Relaxed surfaces of Ti2ON2 (P1)

Miller indices refer to the conventional cell with roughly a = 8.2 Å, b = 8.2 Å, c = 8.2 Å, alpha = 109.5°, beta = 109.4°, gamma = 109.3°. A slab's termination, or an adsorbate's site, needn't be the most stable one. Unless it was free, the lattice is the bulk crystal's, which may come from another functional.

A (001) slab (32 N, 16 O and 32 Ti atoms), relaxed in r2SCAN+rVV10 with the first 33 atoms held:
80
Lattice="8.1206 0 0 -2.6889 7.6902 0 0 0 26.9884" pbc="T T F"
Ti 2.986 0.866 11.008
N 6.674 2.893 10.954
Ti 5.82 4.635 11.028
O 4.687 6.382 11.095
Ti 0.502 2.558 11.305
N 2.589 2.771 11.292
N 5.011 0.859 11.358
Ti -2.113 7.429 12.396
O 4.716 3.726 12.503
O 2.562 5.792 12.499
N -1.428 5.472 12.567
Ti 5.971 2.051 12.682
Ti 0.476 5.936 12.724
N 0.765 3.92 12.814
N 2.431 0.133 12.858
N -0.271 1.456 12.876
Ti 2.728 3.846 12.969
N 5.133 0.783 14.019
Ti 5.497 4.795 14.104
O 4.992 6.792 14.076
O 2.295 2.373 14.268
Ti 0.22 2.754 14.301
N 6.421 3.071 14.412
Ti 2.982 6.582 14.442
Ti 3.259 0.588 14.585
N 1.018 6.334 14.609
N 3.566 4.622 14.652
Ti 5.847 1.578 15.702
O -0.158 1.503 15.924
N 0.869 3.943 15.866
N -1.871 5.351 15.856
Ti 2.814 3.413 16
Ti 5.489 7.188 16.08
N -0.309 4.544 7.288
O 4.597 5.618 7.33
O 2.32 2.804 7.407
Ti 2.695 0.906 7.607
N 1.158 6.944 7.555
Ti 0.242 2.774 7.811
N 0.907 0.619 7.901
Ti 5.983 4.455 7.94
Ti 3.01 6.498 7.872
N 6.434 2.526 8.025
Ti 0.421 5.493 8.76
N 6.308 0.041 9.124
N 3.512 1.454 9.221
O 2.49 5.335 9.211
Ti 2.756 3.281 9.342
Ti -2.521 7.309 9.306
N -1.467 5.584 9.404
N 0.762 3.464 9.465
O 4.654 3.806 9.534
Ti 5.533 1.944 9.57
N 0.987 0.661 10.692
O 0.801 6.505 10.748
Ti 2.784 6.829 10.79
O 1.985 0.003 16.089
N 3.979 1.758 16.182
N 3.446 7.31 16.191
Ti 0.042 5.709 16.283
O 6.191 2.686 17.376
Ti 0.12 2.941 17.404
N 3.753 4.491 17.408
Ti 3.136 0.915 17.668
O 1.972 2.512 17.741
N 1.173 6.764 17.708
Ti 5.684 4.705 17.838
N 5.326 6.671 17.931
N -0.397 4.676 18.068
Ti 3.17 6.454 18.182
Ti 3.313 3.631 19.029
N 4.02 1.647 19.094
O -0.133 1.89 19.087
Ti 5.812 2.073 19.185
Ti 0.498 5.876 19.219
Ti 0.05 0.087 19.435
N 5.25 3.879 19.532
N 2.238 5.124 19.546
N 3.601 7.68 19.578
O -0.852 7.102 19.835

A (001) slab (48 N, 24 O and 48 Ti atoms), relaxed in r2SCAN+rVV10 with the first 56 atoms held:
120
Lattice="8.1206 0 0 -2.6889 7.6902 0 0 0 33.6577" pbc="T T F"
O 4.716 3.726 12.503
O 2.562 5.792 12.499
N -1.428 5.472 12.567
Ti 5.971 2.051 12.682
Ti 0.476 5.936 12.724
N 0.765 3.92 12.814
N 2.431 0.133 12.858
N -0.271 1.456 12.876
Ti 2.728 3.846 12.969
N 5.133 0.783 14.019
Ti 5.497 4.795 14.104
O 4.992 6.792 14.076
O 2.295 2.373 14.268
Ti 0.22 2.754 14.301
N 6.421 3.071 14.412
Ti 2.982 6.582 14.442
Ti 3.259 0.588 14.585
N 1.018 6.334 14.609
N 3.566 4.622 14.652
Ti 5.847 1.578 15.702
O -0.158 1.503 15.924
N 0.869 3.943 15.866
N -1.871 5.351 15.856
Ti 2.814 3.413 16
Ti 5.489 7.188 16.08
O -0.703 7.686 16.126
N 3.981 1.743 16.201
N 3.478 7.313 16.164
Ti 0.095 5.706 16.319
O 6.209 2.668 17.431
Ti 0.103 2.962 17.401
N 3.719 4.51 17.364
N 1.27 6.746 17.623
Ti 3.105 0.797 17.698
Ti 5.703 4.719 17.677
O 1.973 2.544 17.764
N -0.392 4.712 18.027
Ti 3.22 6.411 17.975
N 5.306 6.623 17.961
Ti 3.293 3.591 19.066
N 3.978 1.634 19.236
O -0.153 1.954 19.168
O -0.688 7.578 19.172
Ti 5.882 2.098 19.393
Ti 0.567 5.903 19.352
N 6.171 0.082 19.484
N 5.148 3.986 19.527
N 2.446 5.308 19.545
Ti 0.014 0.008 19.638
O 2.278 2.954 20.746
N -0.27 4.635 20.689
Ti 2.782 0.957 20.774
O 5.012 6.226 20.937
Ti 2.937 6.607 20.971
Ti 0.267 2.744 21.111
N 1.018 6.923 21.082
N -0.299 4.54 7.296
O 4.601 5.599 7.324
O 2.345 2.802 7.426
Ti 2.72 0.899 7.629
N 1.171 6.937 7.564
Ti 0.251 2.771 7.817
N 0.924 0.62 7.904
Ti 5.99 4.454 7.949
Ti 3.024 6.487 7.878
N 6.447 2.522 8.037
Ti 0.426 5.49 8.768
N 6.327 0.032 9.126
N 3.525 1.442 9.248
O 2.499 5.332 9.223
Ti 2.774 3.264 9.342
Ti -2.5 7.318 9.31
N -1.464 5.586 9.408
N 0.775 3.466 9.469
O 4.657 3.801 9.539
Ti 5.547 1.94 9.58
N 1 0.663 10.701
O 0.807 6.505 10.762
Ti 2.793 6.814 10.785
N 6.688 2.923 10.959
Ti 5.803 4.636 11.049
Ti 3.002 0.865 11.076
O 4.693 6.381 11.124
Ti 0.516 2.586 11.3
N 2.584 2.762 11.307
N 5.057 0.843 11.36
Ti -2.14 7.422 12.392
Ti 5.963 4.43 21.249
N 0.851 0.788 21.322
N 6.418 2.486 21.277
Ti 0.464 5.396 22.354
N 6.28 0.111 22.548
N 3.56 1.509 22.516
O 2.558 5.348 22.578
Ti 5.53 7.305 22.65
Ti 2.762 3.332 22.72
O 4.701 3.857 22.746
N -1.413 5.617 22.833
N 0.73 3.455 22.853
Ti 5.452 1.872 22.961
O 0.793 6.528 24.038
N 1.038 0.656 24.075
Ti 2.835 6.789 24.082
Ti 5.859 4.783 24.303
N 6.571 2.928 24.384
O 4.69 6.361 24.404
Ti 2.971 0.859 24.51
N 2.612 2.827 24.583
N 5.009 0.831 24.743
Ti 0.446 2.606 24.856
O 2.589 5.73 25.75
Ti -2.093 7.476 25.691
N -1.384 5.495 25.75
Ti 0.404 5.912 25.847
Ti 5.896 2.037 25.896
Ti 2.768 3.923 26.094
N 2.533 0.035 26.193
N 7.64 1.28 26.211
N 0.885 3.835 26.243
O 4.53 3.227 26.536
